Relaxed structures: R-3m Sr2NI(10-11) on P42/mmc PtS(110)

2 cells of Sr2NI(10-11) on 2 of PtS(110), with [1-210] along [1-1-1]; the film is strained by −0.1% and −3.5% in the plane and +1.1% along its normal. The learned potential PET-MAD placed the film on the substrate, for up to three pairs of terminations. DFT then relaxed up to 6 Å on each side of the interface, with the rest of the substrate held and the rest of the film rigid, and the same atoms of each slab alone.

The interface (12 I, 12 N, 36 Pt, 36 S and 24 Sr atoms), relaxed in r2SCAN+rVV10:
120
Lattice="4.9164 6.1213 0 -4.9164 6.1213 0 0 0 56" pbc="T T F"
Pt -1.615 5.682 6.722
Pt 3.301 5.682 6.722
S -0.203 1.291 6.789
S 0.184 4.382 6.798
S -0.203 7.412 6.789
S 0.184 10.503 6.798
Pt -1.168 2.947 8.051
Pt -1.168 9.069 8.051
Pt -3.781 6.05 8.157
Pt 1.136 6.05 8.157
S -2.407 4.539 9.346
S 2.509 4.539 9.346
S -2.499 7.635 9.329
S 2.417 7.635 9.329
Pt -1.21 6.115 10.534
Pt 3.706 6.115 10.534
Pt 1.247 3.052 10.575
Pt 1.247 9.173 10.575
S 0 1.53 11.778
S 0 4.591 11.778
S 0 7.652 11.778
S 0 10.712 11.778
Pt -1.229 3.061 13.007
Pt -3.687 6.121 13.007
Pt 1.229 6.121 13.007
Pt -1.229 9.182 13.007
S -2.458 4.591 14.236
S 2.458 4.591 14.236
S -2.458 7.652 14.236
S 2.458 7.652 14.236
Pt 1.229 3.061 15.465
Pt -1.229 6.121 15.465
Pt 3.687 6.121 15.465
Pt 1.229 9.182 15.465
S 0 1.53 16.695
S 0 4.591 16.695
S 0 7.652 16.695
S 0 10.712 16.695
Pt -1.229 3.061 17.924
Pt -3.687 6.121 17.924
Pt 1.229 6.121 17.924
Pt -1.229 9.182 17.924
S -2.458 4.591 19.153
S 2.458 4.591 19.153
S -2.458 7.652 19.153
S 2.458 7.652 19.153
Pt 1.229 3.061 20.382
Pt -1.229 6.121 20.382
Pt 3.687 6.121 20.382
Pt 1.229 9.182 20.382
S 0 1.53 21.611
S 0 4.591 21.611
S 0 7.652 21.611
S 0 10.712 21.611
Pt -1.239 3.072 22.831
Pt -3.655 6.127 22.842
Pt 1.217 6.122 22.825
Pt -1.231 9.173 22.841
S 2.433 4.57 24.029
S 2.418 7.678 24.049
S -2.399 4.64 24.079
S -2.462 7.654 24.094
Pt 1.167 3.098 25.248
Pt 3.628 6.084 25.25
Pt -1.095 6.248 25.342
Pt 1.149 9.224 25.303
S -0.272 1.673 26.431
S 0.255 4.754 26.539
S -0.174 10.649 26.522
S 0.01 7.794 26.706
Pt -1.604 3.51 26.98
I -2.565 5.604 28.23
Pt -1.114 9.319 28.157
Sr 3.381 6.291 28.627
Sr 0.811 2.865 28.882
N -1.808 9.682 29.945
N 0.425 0.718 30.174
Sr 0.602 10.46 30.692
Sr -1.926 7.277 30.878
I 1.451 7.269 31.212
I -0.956 4.203 31.51
Sr 2.384 4.22 32.368
Sr -0.167 1.157 32.451
N -2.603 7.905 33.328
N -0.184 10.927 33.331
Sr -2.717 5.453 34.225
Sr -0.259 8.514 34.225
I -1.817 2.366 35.012
I 0.641 5.426 35.012
Sr 1.53 2.331 35.794
Sr 3.988 5.392 35.794
N -3.465 6.04 36.746
N -1.006 9.101 36.746
Sr -1.083 6.681 37.692
Sr 1.375 9.742 37.692
I -0.183 3.594 38.478
I 2.275 6.654 38.478
Sr -4.21 6.62 39.261
Sr -1.752 9.681 39.261
N -1.831 7.268 40.212
N 0.627 10.329 40.212
Sr -1.908 4.849 41.158
Sr 0.551 7.909 41.158
I -1.008 1.761 41.945
I 1.451 4.822 41.945
Sr -2.577 7.848 42.728
Sr -0.118 10.908 42.728
N -2.672 5.421 43.639
N -0.22 8.486 43.624
Sr -0.255 6.047 44.524
Sr 2.177 9.063 44.547
I 0.652 2.92 45.5
I 3.138 6.004 45.539
Sr -3.352 5.913 46.133
Sr -0.955 9.029 46.295
N -0.891 6.512 46.888
N 1.591 9.552 46.925
Sr -1.137 4.293 47.943
Sr 1.227 7.257 47.962
I 1.959 4.268 49.31

The strained slab of R-3m Sr2NI(10-11) alone (12 I, 12 N and 24 Sr atoms), relaxed in r2SCAN+rVV10:
48
Lattice="4.9164 6.1213 0 -4.9164 6.1213 0 0 0 35.84" pbc="T T F"
I 0.161 5.983 7.045
Sr 0.886 2.999 8.427
Sr 3.253 5.96 8.446
N 0.507 0.719 9.491
N 2.989 3.753 9.528
Sr -1.893 7.356 10.134
Sr 0.519 10.459 10.281
I -1.039 4.256 10.817
I 1.444 7.34 10.855
Sr -0.099 1.205 11.848
Sr 2.336 4.227 11.873
N -2.611 7.9 12.767
N -0.154 10.963 12.755
Sr -2.711 5.476 13.666
Sr -0.253 8.537 13.666
I -1.811 2.388 14.453
I 0.647 5.449 14.453
Sr 1.536 2.354 15.235
Sr 3.995 5.415 15.235
N -3.459 6.062 16.186
N -1 9.123 16.186
Sr -1.077 6.704 17.133
Sr 1.381 9.764 17.133
I -0.177 3.616 17.919
I 2.281 6.677 17.919
Sr -4.204 6.642 18.702
Sr -1.746 9.703 18.702
N -1.825 7.29 19.653
N 0.634 10.351 19.653
Sr -1.901 4.871 20.599
Sr 0.557 7.932 20.599
I -1.001 1.783 21.386
I 1.457 4.844 21.386
Sr -2.57 7.87 22.168
Sr -0.112 10.931 22.168
N -2.666 5.444 23.08
N -0.214 8.509 23.064
Sr -0.249 6.07 23.965
Sr 2.183 9.086 23.988
I 0.658 2.942 24.94
I 3.144 6.026 24.979
Sr -3.346 5.935 25.574
Sr -0.948 9.052 25.736
N -0.885 6.535 26.329
N 1.597 9.575 26.366
Sr -1.13 4.316 27.384
Sr 1.233 7.28 27.403
I 1.965 4.291 28.751
